Relaxed surfaces of TiGaAl2 (P4/mmm)

Miller indices refer to the conventional cell with roughly a = 4.0 Å, c = 3.9 Å. A slab's termination, or an adsorbate's site, needn't be the most stable one. Unless it was free, the lattice is the bulk crystal's, which may come from another functional.

A (111) slab (8 Al, 4 Ga and 4 Ti atoms), relaxed in RPBE:
16
Lattice="5.6548 0 0 2.8041 4.9106 0 0 0 21.635" pbc="T T F"
Al 2.873 0.017 7.15
Al 1.439 2.486 7.15
Ga 4.283 2.486 7.097
Ti 0.046 0.026 7.484
Ga 1.445 0.839 9.63
Al 4.242 0.852 9.613
Al 2.843 3.261 9.613
Ti 5.67 3.291 9.753
Ti 2.836 1.646 11.882
Al 5.662 1.677 12.022
Al 4.264 4.086 12.022
Ga 7.061 4.099 12.005
Ti 0.001 0.001 14.151
Al 2.829 0.01 14.485
Al 1.412 2.451 14.485
Ga 4.222 2.451 14.538

A (111) slab with H added as an adsorbate (24 Al, 12 Ga, 1 H and 12 Ti atoms), relaxed in RPBE with the first 24 atoms held:
49
Lattice="8.4589 4.9106 0 -0.0467 9.8213 0 0 0 21.635" pbc="T T F"
Ga 4.283 2.486 5.847
Ga 1.432 7.397 5.847
Ga 7.087 7.397 5.847
Al 1.439 2.486 5.9
Al 0.022 4.928 5.9
Al 5.677 4.928 5.9
Al 4.243 7.397 5.9
Al 2.826 9.838 5.9
Al 7.047 12.308 5.9
Ti 0.046 0.026 6.234
Ti 2.85 4.937 6.234
Ti 5.654 9.848 6.234
Ga 1.445 0.839 8.38
Al 2.843 3.261 8.363
Ga 4.249 5.749 8.38
Al 1.391 5.763 8.363
Al 7.046 5.763 8.363
Al -0.008 8.172 8.363
Al 5.647 8.172 8.363
Al 4.195 10.673 8.363
Ga 7.053 10.66 8.38
Ti 0.015 3.291 8.503
Ti 5.67 3.291 8.503
Ti 2.819 8.202 8.503
Ti 5.638 6.559 10.643
Ti 2.79 11.464 10.643
Ga 1.427 4.095 10.724
Ga 7.066 4.118 10.726
Ti -0.031 6.549 10.663
Al 0.009 1.679 10.772
Al 4.267 4.086 10.775
Al 2.81 6.587 10.775
Al 1.411 8.995 10.773
Ga 4.215 9.013 10.756
Al 7.059 8.994 10.768
Al 5.608 11.492 10.771
Ti 2.799 4.909 12.898
Ti 8.454 4.909 12.896
Ti 5.641 9.841 12.926
Al 0.034 4.865 13.142
Al 7.001 12.349 13.147
Al 4.216 7.372 13.248
Al 2.789 9.825 13.244
Al 1.415 2.428 13.251
Ga 4.196 2.468 13.294
Al 5.614 4.935 13.253
Ga 7.029 7.332 13.289
Ga 1.356 7.355 13.277
H 7.028 10.647 14.045

A (111) slab with H added as an adsorbate (24 Al, 12 Ga, 1 H and 12 Ti atoms), relaxed in RPBE with the first 24 atoms held:
49
Lattice="8.4589 4.9106 0 -0.0467 9.8213 0 0 0 21.635" pbc="T T F"
Ga 4.283 2.486 5.847
Ga 1.432 7.397 5.847
Ga 7.087 7.397 5.847
Al 1.439 2.486 5.9
Al 0.022 4.928 5.9
Al 5.677 4.928 5.9
Al 4.243 7.397 5.9
Al 2.826 9.838 5.9
Al 7.047 12.308 5.9
Ti 0.046 0.026 6.234
Ti 2.85 4.937 6.234
Ti 5.654 9.848 6.234
Ga 1.445 0.839 8.38
Al 2.843 3.261 8.363
Ga 4.249 5.749 8.38
Al 1.391 5.763 8.363
Al 7.046 5.763 8.363
Al -0.008 8.172 8.363
Al 5.647 8.172 8.363
Al 4.195 10.673 8.363
Ga 7.053 10.66 8.38
Ti 0.015 3.291 8.503
Ti 5.67 3.291 8.503
Ti 2.819 8.202 8.503
Ti 2.847 1.653 10.642
Ti -0.02 6.559 10.65
Ti 5.639 6.551 10.649
Al 5.61 11.486 10.749
Al 0.013 1.666 10.774
Ga 1.403 4.097 10.752
Al 4.251 4.087 10.75
Ga 7.053 4.094 10.751
Al 2.806 6.59 10.771
Al 1.407 9.007 10.774
Ga 4.208 9.008 10.752
Al 7.067 8.99 10.771
Ti 2.81 4.904 12.895
Ti 8.41 4.883 12.915
Ti 5.605 9.83 12.895
Al 1.412 2.431 13.245
Al -0.002 4.883 13.247
Al 5.552 5.008 13.178
Al 4.193 7.399 13.248
Al 2.764 9.843 13.245
Al 7.054 12.161 13.177
Ga 4.237 2.46 13.258
Ga 1.393 7.343 13.271
Ga 7.021 7.39 13.269
H 7.024 4.077 13.977

A (111) slab with OH added as an adsorbate (24 Al, 12 Ga, 1 H, 1 O and 12 Ti atoms), relaxed in RPBE with the first 24 atoms held:
50
Lattice="8.4589 4.9106 0 -0.0467 9.8213 0 0 0 21.635" pbc="T T F"
Ga 4.283 2.486 5.847
Ga 1.432 7.397 5.847
Ga 7.087 7.397 5.847
Al 1.439 2.486 5.9
Al 0.022 4.928 5.9
Al 5.677 4.928 5.9
Al 4.243 7.397 5.9
Al 2.826 9.838 5.9
Al 7.047 12.308 5.9
Ti 0.046 0.026 6.234
Ti 2.85 4.937 6.234
Ti 5.654 9.848 6.234
Ga 1.445 0.839 8.38
Al 2.843 3.261 8.363
Ga 4.249 5.749 8.38
Al 1.391 5.763 8.363
Al 7.046 5.763 8.363
Al -0.008 8.172 8.363
Al 5.647 8.172 8.363
Al 4.195 10.673 8.363
Ga 7.053 10.66 8.38
Ti 0.015 3.291 8.503
Ti 5.67 3.291 8.503
Ti 2.819 8.202 8.503
Ti -0.017 6.563 10.642
Ti 5.644 6.552 10.641
Ti 2.82 1.637 10.681
Ga 1.413 4.123 10.719
Ga 7.051 4.093 10.737
Ga 4.234 9.004 10.719
Al 0.005 1.667 10.785
Al 4.259 4.086 10.763
Al 2.811 6.593 10.771
Al 1.403 8.999 10.785
Al 7.072 8.993 10.771
Al 5.614 11.494 10.763
Ti 2.804 4.914 12.883
Ti 8.416 4.886 12.902
Ti 5.611 9.82 12.883
Al 1.42 2.548 13.161
Ga 4.248 2.466 13.241
Al 5.632 4.917 13.243
Ga 1.38 7.327 13.238
Al 4.214 7.351 13.248
Ga 7 7.386 13.237
Al 2.87 9.79 13.161
Al 8.427 9.835 13.248
Al 7.016 12.274 13.245
O 1.533 0.89 14.285
H 1.481 0.861 15.257

A (111) slab with OH added as an adsorbate (24 Al, 12 Ga, 1 H, 1 O and 12 Ti atoms), relaxed in RPBE with the first 24 atoms held:
50
Lattice="8.4589 4.9106 0 -0.0467 9.8213 0 0 0 21.635" pbc="T T F"
Ga 4.283 2.486 5.847
Ga 1.432 7.397 5.847
Ga 7.087 7.397 5.847
Al 1.439 2.486 5.9
Al 0.022 4.928 5.9
Al 5.677 4.928 5.9
Al 4.243 7.397 5.9
Al 2.826 9.838 5.9
Al 7.047 12.308 5.9
Ti 0.046 0.026 6.234
Ti 2.85 4.937 6.234
Ti 5.654 9.848 6.234
Ga 1.445 0.839 8.38
Al 2.843 3.261 8.363
Ga 4.249 5.749 8.38
Al 1.391 5.763 8.363
Al 7.046 5.763 8.363
Al -0.008 8.172 8.363
Al 5.647 8.172 8.363
Al 4.195 10.673 8.363
Ga 7.053 10.66 8.38
Ti 0.015 3.291 8.503
Ti 5.67 3.291 8.503
Ti 2.819 8.202 8.503
Ti 5.637 6.555 10.639
Ti 2.823 1.653 10.654
Ti -0.015 6.542 10.654
Ga 4.207 9.012 10.74
Ga 7.015 13.916 10.74
Al -0.004 1.668 10.75
Ga 1.403 4.097 10.773
Al 4.263 4.088 10.759
Al 2.814 6.585 10.759
Al 1.409 8.989 10.775
Al 7.054 8.991 10.75
Al 5.607 11.498 10.775
Ti 2.842 4.933 12.886
Ti 8.436 4.909 12.885
Ti 5.596 9.802 12.885
Al 1.409 2.295 13.186
Al 5.612 4.918 13.226
Al 4.203 7.345 13.226
Ga 6.984 7.337 13.223
Al 8.3 9.907 13.186
Ga 1.356 7.393 13.266
Al 2.789 9.793 13.256
Ga 4.195 12.243 13.265
Al 6.989 12.298 13.255
O 1.234 3.998 14.21
H 1.269 4.02 15.184

A (111) slab with OH added as an adsorbate (24 Al, 12 Ga, 1 H, 1 O and 12 Ti atoms), relaxed in RPBE with the first 24 atoms held:
50
Lattice="8.4589 4.9106 0 -0.0467 9.8213 0 0 0 21.635" pbc="T T F"
Ga 4.283 2.486 5.847
Ga 1.432 7.397 5.847
Ga 7.087 7.397 5.847
Al 1.439 2.486 5.9
Al 0.022 4.928 5.9
Al 5.677 4.928 5.9
Al 4.243 7.397 5.9
Al 2.826 9.838 5.9
Al 7.047 12.308 5.9
Ti 0.046 0.026 6.234
Ti 2.85 4.937 6.234
Ti 5.654 9.848 6.234
Ga 1.445 0.839 8.38
Al 2.843 3.261 8.363
Ga 4.249 5.749 8.38
Al 1.391 5.763 8.363
Al 7.046 5.763 8.363
Al -0.008 8.172 8.363
Al 5.647 8.172 8.363
Al 4.195 10.673 8.363
Ga 7.053 10.66 8.38
Ti 0.015 3.291 8.503
Ti 5.67 3.291 8.503
Ti 2.819 8.202 8.503
Ti 2.853 1.658 10.608
Ti -0.014 6.527 10.603
Ti 5.614 6.574 10.609
Ga 1.411 4.074 10.754
Al 4.289 4.1 10.772
Al 2.786 6.611 10.773
Ga 4.188 9.029 10.754
Al 7.073 8.967 10.772
Al 5.639 11.515 10.772
Ga 7.056 13.942 10.83
Al 0.006 1.625 10.862
Al 1.368 9.019 10.854
Ti 2.816 4.928 12.887
Ti 5.624 9.83 12.887
Al 1.465 2.481 13.24
Al -0.011 4.921 13.208
Al 5.626 4.955 13.219
Al 4.211 7.38 13.213
Al 2.825 9.869 13.237
Al 7.046 12.261 13.218
Ga 4.255 2.473 13.276
Ga 1.381 7.335 13.298
Ga 6.999 7.397 13.294
Ti 0.019 0.035 13.594
O 8.454 4.962 15.409
H 8.186 5.557 16.121
